Relaxed structures: P-62m Pd2Si(10-10) on P21212 Pd7Se4(110)

6 cells of Pd2Si(10-10) on 2 of Pd7Se4(110), with [0001] along [001]; the film is strained by +1.5% and −3.8% in the plane and +1.7% along its normal. The learned potential PET-MAD placed the film on the substrate, for up to three pairs of terminations. DFT then relaxed up to 6 Å on each side of the interface, with the rest of the substrate held and the rest of the film rigid, and the same atoms of each slab alone.

The interface (164 Pd, 32 Se and 54 Si atoms), relaxed in r2SCAN+rVV10:
250
Lattice="10.6299 0 0 0 12.4453 0 0 0 40.96" pbc="T T F"
Pd 1.178 9.788 6.749
Pd 6.493 9.788 6.749
Pd 2.678 11.949 7.221
Pd 7.993 11.949 7.221
Se 4.433 5.32 7.321
Se 9.748 5.32 7.321
Se 3.655 1.727 7.589
Se 8.97 1.727 7.589
Se 1.894 7.728 7.738
Se 7.209 7.728 7.738
Pd 4.364 7.764 7.73
Pd 9.679 7.764 7.73
Se 4.386 10.35 7.749
Se 9.7 10.35 7.749
Pd 1.064 1.611 7.819
Pd 6.379 1.611 7.819
Pd 2.757 3.932 8.469
Pd 8.072 3.932 8.469
Pd 0.819 5.816 8.964
Pd 6.134 5.816 8.964
Pd 0.759 11.494 9.097
Pd 6.074 11.494 9.097
Pd 2.699 9.447 9.418
Pd 8.014 9.447 9.418
Pd 4.478 1.206 9.906
Pd 9.793 1.206 9.906
Se 1.008 2.882 9.949
Se 6.322 2.882 9.949
Se 2.651 12.11 10.524
Se 7.966 12.11 10.524
Pd 4.469 4.262 10.579
Pd 9.784 4.262 10.579
Se 2.679 5.883 10.56
Se 7.994 5.883 10.56
Pd 4.482 7.505 10.57
Pd 9.797 7.505 10.57
Se 0.983 8.985 11.129
Se 6.298 8.985 11.129
Pd 4.493 10.649 11.177
Pd 9.807 10.649 11.177
Pd 2.662 2.355 11.661
Pd 7.976 2.355 11.661
Pd 0.861 0.296 12.027
Pd 6.176 0.296 12.027
Pd 0.792 5.85 12.1
Pd 6.107 5.85 12.1
Pd 2.607 7.905 12.571
Pd 7.934 7.89 12.582
Se 4.34 1.366 13.246
Se 9.655 1.374 13.158
Se 7.013 3.897 13.383
Pd 9.66 3.944 13.428
Se 8.849 10.143 13.445
Pd 0.881 10.172 13.444
Se 3.424 10.234 13.353
Pd 6.259 10.17 13.391
Se 1.733 3.919 13.501
Pd 4.358 3.897 13.496
Se 4.338 6.522 13.615
Se 9.612 6.464 13.671
Pd 7.912 12.439 14.168
Pd 2.624 0.009 14.419
Pd 0.892 7.497 14.748
Pd 6.163 7.611 14.734
Pd 6.184 2.053 14.802
Pd 0.558 2.077 14.913
Pd 7.866 5.399 15.129
Pd 2.802 5.566 15.252
Pd 4.4 9.747 15.517
Pd 9.851 9.454 15.685
Se 6.298 11.303 15.668
Se 0.864 11.263 15.763
Se 2.716 8.155 16.213
Pd 9.617 0.288 16.274
Se 2.399 1.713 16.418
Se 7.861 8.173 16.351
Se 7.957 1.99 16.539
Pd 4.153 3.462 16.579
Pd 9.717 3.695 16.639
Pd 9.67 6.614 16.641
Pd 5.058 0.675 16.666
Se 6.103 4.91 16.834
Se 0.981 5.198 16.834
Pd 4.782 6.935 16.935
Pd 3.012 11.63 17.25
Pd 8.116 10.654 17.381
Pd 1.072 9.753 17.806
Pd 5.026 9.634 18.025
Pd 0.074 1.638 18.339
Pd 6.58 1.869 18.578
Pd 3.351 1.761 18.681
Pd 6.978 7.777 18.695
Pd 2.94 7.83 18.757
Pd 10.213 7.815 18.9
Si 10.351 3.812 19.003
Si 3.474 4.096 18.954
Si 6.704 4.157 19.023
Si 9.791 10.265 19.049
Pd 8.681 5.489 19.143
Si 3.039 10.234 19.149
Pd 1.514 5.459 19.249
Si 6.886 10.195 19.29
Pd 5.063 12.071 19.419
Pd 4.909 5.976 19.497
Pd 8.521 12.428 19.454
Pd 1.541 12.204 19.596
Pd 8.544 2.723 20.452
Pd 1.47 2.703 20.551
Pd 4.984 2.837 20.589
Si 10.34 0.995 20.736
Pd 5.006 8.8 20.686
Pd 1.376 9.011 20.681
Si 6.663 0.982 20.832
Pd 8.509 8.928 20.768
Si 3.308 0.914 20.917
Si 3.086 7.149 20.97
Si 6.799 7.137 20.958
Si 10.319 7.099 21.048
Pd 6.818 4.837 21.312
Pd 10.303 4.782 21.323
Pd 10.215 11.12 21.313
Pd 3.189 4.836 21.364
Pd 3.292 11.025 21.384
Pd 6.786 11.112 21.421
Pd 1.446 0.248 22.842
Pd 10.295 2.346 22.77
Pd 3.227 2.375 22.822
Pd 6.757 2.385 22.789
Si 1.437 3.981 22.831
Si 4.997 4.036 22.838
Si 8.541 3.986 22.829
Pd 1.42 6.446 22.829
Pd 4.998 6.47 22.81
Pd 8.548 6.458 22.824
Si 1.427 10.289 22.821
Pd 4.994 0.261 22.91
Pd 3.187 8.599 22.863
Pd 6.766 8.605 22.89
Pd 10.313 8.625 22.888
Si 4.998 10.218 22.871
Si 8.541 10.277 22.893
Pd 8.522 0.291 23.033
Pd 3.218 4.826 24.34
Pd 6.761 4.826 24.34
Pd 10.304 4.826 24.34
Pd 3.218 11.049 24.34
Pd 6.761 11.049 24.34
Pd 10.304 11.049 24.34
Si 3.216 0.923 24.748
Si 6.759 0.923 24.748
Si 10.302 0.923 24.748
Si 3.216 7.146 24.748
Si 6.759 7.146 24.748
Si 10.302 7.146 24.748
Pd 1.446 2.736 25.07
Pd 4.989 2.736 25.07
Pd 8.533 2.736 25.07
Pd 1.446 8.958 25.07
Pd 4.989 8.958 25.07
Pd 8.533 8.958 25.07
Pd 1.446 5.844 26.299
Pd 4.99 5.844 26.299
Pd 8.533 5.844 26.299
Pd 1.446 12.067 26.299
Pd 4.99 12.067 26.299
Pd 8.533 12.067 26.299
Si 3.217 4.034 26.621
Si 6.76 4.034 26.621
Si 10.303 4.034 26.621
Si 3.217 10.257 26.621
Si 6.76 10.257 26.621
Si 10.303 10.257 26.621
Pd 3.219 1.711 27.027
Pd 6.762 1.711 27.027
Pd 10.306 1.711 27.027
Pd 3.219 7.934 27.027
Pd 6.762 7.934 27.027
Pd 10.306 7.934 27.027
Si 1.447 0.905 28.531
Si 4.99 0.905 28.531
Si 8.533 0.905 28.531
Pd 1.446 3.36 28.53
Pd 4.989 3.36 28.53
Pd 8.532 3.36 28.53
Pd 3.217 5.489 28.532
Pd 6.76 5.489 28.532
Pd 10.304 5.489 28.532
Si 1.447 7.128 28.531
Si 4.99 7.128 28.531
Si 8.533 7.128 28.531
Pd 1.446 9.583 28.53
Pd 4.989 9.583 28.53
Pd 8.532 9.583 28.53
Pd 3.217 11.711 28.532
Pd 6.76 11.711 28.532
Pd 10.304 11.711 28.532
Pd 3.217 1.711 30.049
Pd 6.761 1.711 30.049
Pd 10.304 1.711 30.049
Pd 3.217 7.934 30.049
Pd 6.761 7.934 30.049
Pd 10.304 7.934 30.049
Si 3.218 4.042 30.421
Si 6.762 4.042 30.421
Si 10.305 4.042 30.421
Si 3.218 10.265 30.421
Si 6.762 10.265 30.421
Si 10.305 10.265 30.421
Pd 1.446 5.816 30.713
Pd 4.989 5.816 30.713
Pd 8.532 5.816 30.713
Pd 1.446 12.038 30.713
Pd 4.989 12.038 30.713
Pd 8.532 12.038 30.713
Pd 1.445 2.833 31.95
Pd 4.989 2.833 31.95
Pd 8.532 2.833 31.95
Pd 1.445 9.056 31.95
Pd 4.989 9.056 31.95
Pd 8.532 9.056 31.95
Si 3.218 1.039 32.349
Si 6.762 1.039 32.349
Si 10.305 1.039 32.349
Si 3.218 7.261 32.349
Si 6.762 7.261 32.349
Si 10.305 7.261 32.349
Pd 3.218 4.896 32.686
Pd 6.761 4.896 32.686
Pd 10.304 4.896 32.686
Pd 3.218 11.119 32.686
Pd 6.761 11.119 32.686
Pd 10.304 11.119 32.686
Pd 1.445 0.408 33.863
Pd 4.988 0.408 33.863
Pd 8.531 0.408 33.863
Pd 1.445 6.63 33.863
Pd 4.988 6.63 33.863
Pd 8.531 6.63 33.863
Si 1.446 4.169 34.148
Si 4.99 4.169 34.148
Si 8.533 4.169 34.148
Si 1.446 10.391 34.148
Si 4.99 10.391 34.148
Si 8.533 10.391 34.148
Pd 3.216 2.586 34.247
Pd 6.76 2.586 34.247
Pd 10.303 2.586 34.247
Pd 3.216 8.808 34.247
Pd 6.76 8.808 34.247
Pd 10.303 8.808 34.247

The strained slab of P-62m Pd2Si(10-10) alone (108 Pd and 54 Si atoms), relaxed in r2SCAN+rVV10:
162
Lattice="10.6299 0 0 0 12.4453 0 0 0 28.8" pbc="T T F"
Pd 9.574 5.842 6.638
Pd 2.316 12.066 6.637
Pd 5.759 5.843 6.652
Pd 2.441 5.864 6.68
Pd 6.085 12.069 6.659
Pd 9.366 12.082 6.676
Si 9.503 3.525 7.048
Si 2.363 9.748 7.045
Si 2.435 3.511 7.075
Si 5.827 3.518 7.06
Si 6.037 9.738 7.065
Si 9.379 9.734 7.074
Pd 7.674 1.968 7.23
Pd 4.185 8.181 7.235
Pd 4.152 1.746 7.287
Pd 0.624 1.859 7.264
Pd 7.694 7.937 7.293
Pd 0.583 8.119 7.255
Pd 7.684 4.728 8.494
Pd 0.577 10.924 8.532
Pd 4.171 10.944 8.501
Pd 0.642 4.702 8.551
Pd 4.131 4.728 8.609
Pd 7.708 10.962 8.625
Si 2.391 0.318 8.822
Si 5.892 0.331 8.838
Si 9.457 6.542 8.822
Si 5.948 6.551 8.831
Si 9.514 0.334 8.854
Si 2.352 6.556 8.859
Pd 2.394 2.61 9.331
Pd 5.909 2.626 9.319
Pd 9.466 2.629 9.308
Pd 5.945 8.846 9.323
Pd 9.445 8.835 9.33
Pd 2.382 8.851 9.304
Pd 9.461 5.103 10.748
Pd 2.383 11.325 10.745
Pd 0.613 1.001 10.806
Pd 4.15 0.997 10.843
Pd 7.693 0.995 10.774
Si 0.608 3.457 10.779
Si 4.152 3.465 10.799
Si 7.695 3.456 10.764
Pd 2.37 5.104 10.785
Pd 5.939 5.104 10.763
Pd 0.604 7.224 10.794
Pd 4.156 7.219 10.777
Si 0.609 9.678 10.772
Si 4.152 9.678 10.765
Si 7.695 9.69 10.804
Pd 5.905 11.327 10.769
Pd 9.483 11.326 10.782
Pd 7.696 7.218 10.854
Pd 2.38 2.655 12.27
Pd 5.924 2.655 12.27
Pd 9.467 2.655 12.27
Pd 2.38 8.877 12.27
Pd 5.924 8.877 12.27
Pd 9.467 8.877 12.27
Si 2.379 0.335 12.677
Si 5.922 0.335 12.677
Si 9.465 0.335 12.677
Si 2.379 6.558 12.677
Si 5.922 6.558 12.677
Si 9.465 6.558 12.677
Pd 0.609 4.745 13
Pd 4.152 4.745 13
Pd 7.695 4.745 13
Pd 0.609 10.968 13
Pd 4.152 10.968 13
Pd 7.695 10.968 13
Pd 0.609 1.637 14.228
Pd 4.152 1.637 14.228
Pd 7.696 1.637 14.228
Pd 0.609 7.859 14.228
Pd 4.152 7.859 14.228
Pd 7.696 7.859 14.228
Si 2.38 3.447 14.551
Si 5.923 3.447 14.551
Si 9.466 3.447 14.551
Si 2.38 9.669 14.551
Si 5.923 9.669 14.551
Si 9.466 9.669 14.551
Pd 2.382 5.769 14.957
Pd 5.925 5.769 14.957
Pd 9.469 5.769 14.957
Pd 2.382 11.992 14.957
Pd 5.925 11.992 14.957
Pd 9.469 11.992 14.957
Si 0.61 0.353 16.461
Si 4.153 0.353 16.461
Si 7.696 0.353 16.461
Pd 2.38 1.992 16.462
Pd 5.923 1.992 16.462
Pd 9.466 1.992 16.462
Pd 0.609 4.121 16.46
Pd 4.152 4.121 16.46
Pd 7.695 4.121 16.46
Si 0.61 6.576 16.461
Si 4.153 6.576 16.461
Si 7.696 6.576 16.461
Pd 2.38 8.215 16.462
Pd 5.923 8.215 16.462
Pd 9.466 8.215 16.462
Pd 0.609 10.343 16.46
Pd 4.152 10.343 16.46
Pd 7.695 10.343 16.46
Pd 2.38 5.769 17.979
Pd 5.923 5.769 17.979
Pd 9.467 5.769 17.979
Pd 2.38 11.992 17.979
Pd 5.923 11.992 17.979
Pd 9.467 11.992 17.979
Si 2.381 3.438 18.35
Si 5.924 3.438 18.35
Si 9.468 3.438 18.35
Si 2.381 9.661 18.35
Si 5.924 9.661 18.35
Si 9.468 9.661 18.35
Pd 0.609 1.665 18.642
Pd 4.152 1.665 18.642
Pd 7.695 1.665 18.642
Pd 0.609 7.888 18.642
Pd 4.152 7.888 18.642
Pd 7.695 7.888 18.642
Pd 0.608 4.647 19.88
Pd 4.152 4.647 19.88
Pd 7.695 4.647 19.88
Pd 0.608 10.87 19.88
Pd 4.152 10.87 19.88
Pd 7.695 10.87 19.88
Si 2.381 0.22 20.279
Si 5.924 0.22 20.279
Si 9.468 0.22 20.279
Si 2.381 6.442 20.279
Si 5.924 6.442 20.279
Si 9.468 6.442 20.279
Pd 2.381 2.585 20.616
Pd 5.924 2.585 20.616
Pd 9.467 2.585 20.616
Pd 2.381 8.807 20.616
Pd 5.924 8.807 20.616
Pd 9.467 8.807 20.616
Pd 0.608 0.85 21.793
Pd 4.151 0.85 21.793
Pd 7.694 0.85 21.793
Pd 0.608 7.073 21.793
Pd 4.151 7.073 21.793
Pd 7.694 7.073 21.793
Si 0.609 3.312 22.078
Si 4.153 3.312 22.078
Si 7.696 3.312 22.078
Si 0.609 9.535 22.078
Si 4.153 9.535 22.078
Si 7.696 9.535 22.078
Pd 2.379 4.895 22.177
Pd 5.923 4.895 22.177
Pd 9.466 4.895 22.177
Pd 2.379 11.118 22.177
Pd 5.923 11.118 22.177
Pd 9.466 11.118 22.177

The interface (164 Pd, 32 Se and 54 Si atoms), relaxed in r2SCAN+rVV10:
250
Lattice="10.6299 0 0 0 12.4453 0 0 0 40.32" pbc="T T F"
Pd 2.587 9.31 6.619
Pd 7.901 9.31 6.619
Se 0.71 2.692 6.893
Se 6.025 2.692 6.893
Se 2.456 5.783 6.865
Se 7.771 5.783 6.865
Se 2.497 11.803 6.981
Se 7.812 11.803 6.981
Pd 4.322 1.007 7.059
Pd 9.637 1.007 7.059
Pd 4.289 4.268 7.376
Pd 9.604 4.268 7.376
Pd 4.252 7.266 7.376
Pd 9.567 7.266 7.376
Pd 4.485 10.695 7.937
Pd 9.8 10.695 7.937
Se 0.733 8.797 8.002
Se 6.048 8.797 8.002
Pd 2.527 2.41 8.508
Pd 7.842 2.41 8.508
Pd 0.977 0.165 8.718
Pd 6.292 0.165 8.718
Pd 0.838 5.843 8.716
Pd 6.153 5.843 8.716
Pd 2.568 7.871 9.398
Pd 7.883 7.871 9.398
Se 4.388 1.319 9.832
Se 9.703 1.319 9.832
Pd 4.383 3.916 10.188
Pd 9.698 3.916 10.188
Se 1.686 3.994 10.19
Se 7.001 3.994 10.19
Pd 0.895 10.131 10.177
Se 3.541 10.144 10.177
Pd 6.21 10.131 10.177
Se 8.856 10.144 10.177
Se 4.357 6.463 10.371
Se 9.672 6.463 10.371
Pd 2.657 12.401 10.931
Pd 7.972 12.401 10.931
Pd 0.792 1.997 11.456
Pd 6.107 1.997 11.456
Pd 0.861 7.551 11.528
Pd 6.176 7.551 11.528
Pd 8.043 5.515 11.928
Pd 2.738 5.601 12.014
Se 6.194 11.435 12.35
Se 1.047 11.37 12.412
Pd 4.57 9.606 12.457
Pd 9.748 9.763 12.464
Se 8.013 1.953 12.925
Pd 4.377 0.397 13.017
Pd 9.835 0.354 13.045
Pd 4.396 3.642 12.995
Se 2.67 8.206 12.95
Se 2.62 2.016 13.089
Pd 9.853 3.54 13.071
Se 7.957 8.21 13.052
Se 6.023 5.344 13.329
Se 0.985 5.106 13.647
Pd 9.769 6.714 13.739
Pd 4.414 6.968 14.067
Pd 2.77 10.839 14.135
Pd 7.828 11.107 14.092
Pd 0.886 8.781 14.403
Pd 6.166 2.003 14.506
Pd 7.67 4.247 14.63
Pd 6.3 8.954 14.661
Pd 0.912 1.796 14.789
Pd 2.64 3.975 15.114
Se 9.9 10.553 15.133
Se 9.526 2.878 15.664
Se 4.505 10.142 15.702
Pd 1.066 6.309 15.912
Pd 4.448 0.171 15.962
Se 6.978 0.119 16.14
Se 4.513 2.724 16.106
Pd 9.571 0.407 16.205
Se 8.53 6.132 16.17
Pd 6.074 6.338 16.202
Pd 9.565 8.319 16.233
Se 1.998 12.427 16.187
Pd 2.783 8.49 16.265
Se 3.551 6.035 16.364
Pd 7.658 10.218 16.947
Pd 0.747 3.859 17.122
Pd 0.824 10.315 17.121
Pd 7.786 3.971 17.31
Pd 0.755 1.306 18.227
Pd 7.734 7.615 18.241
Pd 7.856 1.408 18.287
Pd 0.786 7.69 18.254
Pd 4.432 7.666 18.26
Pd 4.218 1.539 18.352
Si 9.552 9.279 18.42
Si 6.019 3.047 18.536
Si 2.585 9.295 18.487
Si 6.105 9.327 18.512
Si 9.65 3.034 18.587
Si 2.415 3.054 18.603
Pd 2.523 5.419 18.72
Pd 2.591 11.668 18.748
Pd 6.019 11.715 18.688
Pd 9.666 5.46 18.769
Pd 9.555 11.615 18.784
Pd 6.024 5.388 18.862
Pd 4.336 9.947 20.139
Pd 0.75 9.908 20.222
Pd 7.794 9.946 20.248
Pd 4.247 3.692 20.292
Pd 7.888 3.702 20.328
Pd 0.738 3.754 20.312
Si 4.286 6.122 20.345
Si 7.845 6.136 20.305
Si 0.76 6.21 20.284
Si 0.749 12.303 20.285
Si 4.291 12.386 20.32
Si 7.824 12.369 20.311
Pd 2.576 7.797 20.427
Pd 9.57 7.81 20.398
Pd 2.457 1.546 20.5
Pd 9.654 1.532 20.462
Pd 6.07 1.561 20.461
Pd 6.066 7.777 20.474
Pd 2.502 5.312 21.829
Pd 6.071 5.269 21.824
Pd 9.621 5.322 21.832
Pd 2.535 11.475 21.796
Pd 6.055 11.5 21.819
Pd 9.602 11.476 21.805
Si 2.475 3.015 22.319
Si 6.08 2.989 22.316
Si 9.627 3.01 22.296
Si 2.541 9.207 22.304
Si 6.079 9.218 22.31
Si 9.601 9.205 22.296
Pd 4.287 1.092 22.63
Pd 7.847 1.096 22.617
Pd 4.299 7.312 22.636
Pd 7.842 7.333 22.62
Pd 0.747 7.397 22.57
Pd 0.742 1.036 22.667
Pd 0.749 4.279 23.802
Pd 4.293 4.279 23.802
Pd 7.836 4.279 23.802
Pd 0.749 10.501 23.802
Pd 4.293 10.501 23.802
Pd 7.836 10.501 23.802
Si 2.52 6.089 24.124
Si 6.063 6.089 24.124
Si 9.606 6.089 24.124
Si 2.52 12.311 24.124
Si 6.063 12.311 24.124
Si 9.606 12.311 24.124
Pd 2.522 2.189 24.53
Pd 6.065 2.189 24.53
Pd 9.609 2.189 24.53
Pd 2.522 8.412 24.53
Pd 6.065 8.412 24.53
Pd 9.609 8.412 24.53
Pd 0.749 0.54 26.033
Pd 4.292 0.54 26.033
Pd 7.835 0.54 26.033
Si 0.75 2.995 26.035
Si 4.293 2.995 26.035
Si 7.836 2.995 26.035
Pd 2.52 4.634 26.035
Pd 6.063 4.634 26.035
Pd 9.607 4.634 26.035
Pd 0.749 6.763 26.033
Pd 4.292 6.763 26.033
Pd 7.835 6.763 26.033
Si 0.75 9.217 26.035
Si 4.293 9.217 26.035
Si 7.836 9.217 26.035
Pd 2.52 10.857 26.035
Pd 6.063 10.857 26.035
Pd 9.607 10.857 26.035
Pd 2.521 2.185 27.538
Pd 6.064 2.185 27.538
Pd 9.607 2.185 27.538
Pd 2.521 8.408 27.538
Pd 6.064 8.408 27.538
Pd 9.607 8.408 27.538
Si 2.519 6.088 27.946
Si 6.062 6.088 27.946
Si 9.605 6.088 27.946
Si 2.519 12.311 27.946
Si 6.062 12.311 27.946
Si 9.605 12.311 27.946
Pd 0.749 4.276 28.268
Pd 4.292 4.276 28.268
Pd 7.836 4.276 28.268
Pd 0.749 10.498 28.268
Pd 4.292 10.498 28.268
Pd 7.836 10.498 28.268
Pd 0.749 1.12 29.436
Pd 4.292 1.12 29.436
Pd 7.835 1.12 29.436
Pd 0.749 7.343 29.436
Pd 4.292 7.343 29.436
Pd 7.835 7.343 29.436
Si 2.526 3.011 29.764
Si 6.069 3.011 29.764
Si 9.613 3.011 29.764
Si 2.526 9.233 29.764
Si 6.069 9.233 29.764
Si 9.613 9.233 29.764
Pd 2.519 5.298 30.231
Pd 6.063 5.298 30.231
Pd 9.606 5.298 30.231
Pd 2.519 11.521 30.231
Pd 6.063 11.521 30.231
Pd 9.606 11.521 30.231
Pd 2.517 1.559 31.598
Pd 6.06 1.559 31.598
Pd 9.604 1.559 31.598
Pd 2.517 7.782 31.598
Pd 6.06 7.782 31.598
Pd 9.604 7.782 31.598
Pd 0.745 3.736 31.825
Pd 4.289 3.736 31.825
Pd 7.832 3.736 31.825
Si 0.747 6.149 31.768
Si 4.29 6.149 31.768
Si 7.833 6.149 31.768
Pd 0.745 9.959 31.825
Pd 4.289 9.959 31.825
Pd 7.832 9.959 31.825
Si 0.747 12.372 31.768
Si 4.29 12.372 31.768
Si 7.833 12.372 31.768
Pd 2.518 5.432 33.272
Pd 6.061 5.432 33.272
Pd 9.604 5.432 33.272
Pd 2.518 11.655 33.272
Pd 6.061 11.655 33.272
Pd 9.604 11.655 33.272
Si 2.517 3.077 33.52
Si 6.061 3.077 33.52
Si 9.604 3.077 33.52
Si 2.517 9.299 33.52
Si 6.061 9.299 33.52
Si 9.604 9.299 33.52
Pd 0.744 1.507 33.749
Pd 4.287 1.507 33.749
Pd 7.83 1.507 33.749
Pd 0.744 7.73 33.749
Pd 4.287 7.73 33.749
Pd 7.83 7.73 33.749

The strained slab of P-62m Pd2Si(10-10) alone (108 Pd and 54 Si atoms), relaxed in r2SCAN+rVV10:
162
Lattice="10.6299 0 0 0 12.4453 0 0 0 28.8" pbc="T T F"
Pd 0.754 1.556 6.692
Pd 4.298 1.556 6.692
Pd 7.841 1.556 6.692
Pd 0.754 7.779 6.692
Pd 4.298 7.779 6.692
Pd 7.841 7.779 6.692
Si 2.526 3.125 6.911
Si 6.069 3.125 6.911
Si 9.613 3.125 6.911
Si 2.526 9.348 6.911
Si 6.069 9.348 6.911
Si 9.613 9.348 6.911
Pd 2.526 5.46 7.154
Pd 6.069 5.46 7.154
Pd 9.612 5.46 7.154
Pd 2.526 11.683 7.154
Pd 6.069 11.683 7.154
Pd 9.612 11.683 7.154
Pd 0.754 3.756 8.587
Pd 4.297 3.756 8.587
Pd 7.841 3.756 8.587
Si 0.754 6.181 8.647
Si 4.298 6.181 8.647
Si 7.841 6.181 8.647
Pd 0.754 9.978 8.587
Pd 4.297 9.978 8.587
Pd 7.841 9.978 8.587
Si 0.754 12.404 8.647
Si 4.298 12.404 8.647
Si 7.841 12.404 8.647
Pd 2.526 1.594 8.837
Pd 6.069 1.594 8.837
Pd 9.613 1.594 8.837
Pd 2.526 7.817 8.837
Pd 6.069 7.817 8.837
Pd 9.613 7.817 8.837
Pd 2.526 5.299 10.182
Pd 6.069 5.299 10.182
Pd 9.613 5.299 10.182
Pd 2.526 11.522 10.182
Pd 6.069 11.522 10.182
Pd 9.613 11.522 10.182
Si 2.528 3.019 10.683
Si 6.071 3.019 10.683
Si 9.614 3.019 10.683
Si 2.528 9.242 10.683
Si 6.071 9.242 10.683
Si 9.614 9.242 10.683
Pd 0.755 1.114 10.989
Pd 4.298 1.114 10.989
Pd 7.841 1.114 10.989
Pd 0.755 7.337 10.989
Pd 4.298 7.337 10.989
Pd 7.841 7.337 10.989
Pd 0.755 4.295 12.168
Pd 4.298 4.295 12.168
Pd 7.841 4.295 12.168
Pd 0.755 10.518 12.168
Pd 4.298 10.518 12.168
Pd 7.841 10.518 12.168
Si 2.525 6.105 12.49
Si 6.068 6.105 12.49
Si 9.612 6.105 12.49
Si 2.525 12.328 12.49
Si 6.068 12.328 12.49
Si 9.612 12.328 12.49
Pd 2.527 2.205 12.896
Pd 6.071 2.205 12.896
Pd 9.614 2.205 12.896
Pd 2.527 8.428 12.896
Pd 6.071 8.428 12.896
Pd 9.614 8.428 12.896
Pd 0.754 0.556 14.399
Pd 4.298 0.556 14.399
Pd 7.841 0.556 14.399
Si 0.755 3.011 14.4
Si 4.298 3.011 14.4
Si 7.842 3.011 14.4
Pd 2.526 4.651 14.401
Pd 6.069 4.651 14.401
Pd 9.612 4.651 14.401
Pd 0.754 6.779 14.399
Pd 4.298 6.779 14.399
Pd 7.841 6.779 14.399
Si 0.755 9.234 14.4
Si 4.298 9.234 14.4
Si 7.842 9.234 14.4
Pd 2.526 10.873 14.401
Pd 6.069 10.873 14.401
Pd 9.612 10.873 14.401
Pd 2.526 2.202 15.904
Pd 6.069 2.202 15.904
Pd 9.613 2.202 15.904
Pd 2.526 8.425 15.904
Pd 6.069 8.425 15.904
Pd 9.613 8.425 15.904
Si 2.524 6.105 16.311
Si 6.068 6.105 16.311
Si 9.611 6.105 16.311
Si 2.524 12.328 16.311
Si 6.068 12.328 16.311
Si 9.611 12.328 16.311
Pd 0.754 4.292 16.634
Pd 4.298 4.292 16.634
Pd 7.841 4.292 16.634
Pd 0.754 10.515 16.634
Pd 4.298 10.515 16.634
Pd 7.841 10.515 16.634
Pd 0.754 1.137 17.802
Pd 4.298 1.137 17.802
Pd 7.841 1.137 17.802
Pd 0.754 7.359 17.802
Pd 4.298 7.359 17.802
Pd 7.841 7.359 17.802
Si 2.531 3.027 18.13
Si 6.075 3.027 18.13
Si 9.618 3.027 18.13
Si 2.531 9.25 18.13
Si 6.075 9.25 18.13
Si 9.618 9.25 18.13
Pd 2.525 5.315 18.596
Pd 6.068 5.315 18.596
Pd 9.611 5.315 18.596
Pd 2.525 11.537 18.596
Pd 6.068 11.537 18.596
Pd 9.611 11.537 18.596
Pd 2.523 1.576 19.964
Pd 6.066 1.576 19.964
Pd 9.609 1.576 19.964
Pd 2.523 7.798 19.964
Pd 6.066 7.798 19.964
Pd 9.609 7.798 19.964
Si 0.752 6.166 20.134
Si 4.295 6.166 20.134
Si 7.838 6.166 20.134
Si 0.752 12.389 20.134
Si 4.295 12.389 20.134
Si 7.838 12.389 20.134
Pd 0.751 3.753 20.191
Pd 4.294 3.753 20.191
Pd 7.837 3.753 20.191
Pd 0.751 9.975 20.191
Pd 4.294 9.975 20.191
Pd 7.837 9.975 20.191
Pd 2.523 5.449 21.638
Pd 6.066 5.449 21.638
Pd 9.61 5.449 21.638
Pd 2.523 11.671 21.638
Pd 6.066 11.671 21.638
Pd 9.61 11.671 21.638
Si 2.523 3.093 21.886
Si 6.066 3.093 21.886
Si 9.609 3.093 21.886
Si 2.523 9.316 21.886
Si 6.066 9.316 21.886
Si 9.609 9.316 21.886
Pd 0.749 1.524 22.114
Pd 4.292 1.524 22.114
Pd 7.835 1.524 22.114
Pd 0.749 7.747 22.114
Pd 4.292 7.747 22.114
Pd 7.835 7.747 22.114
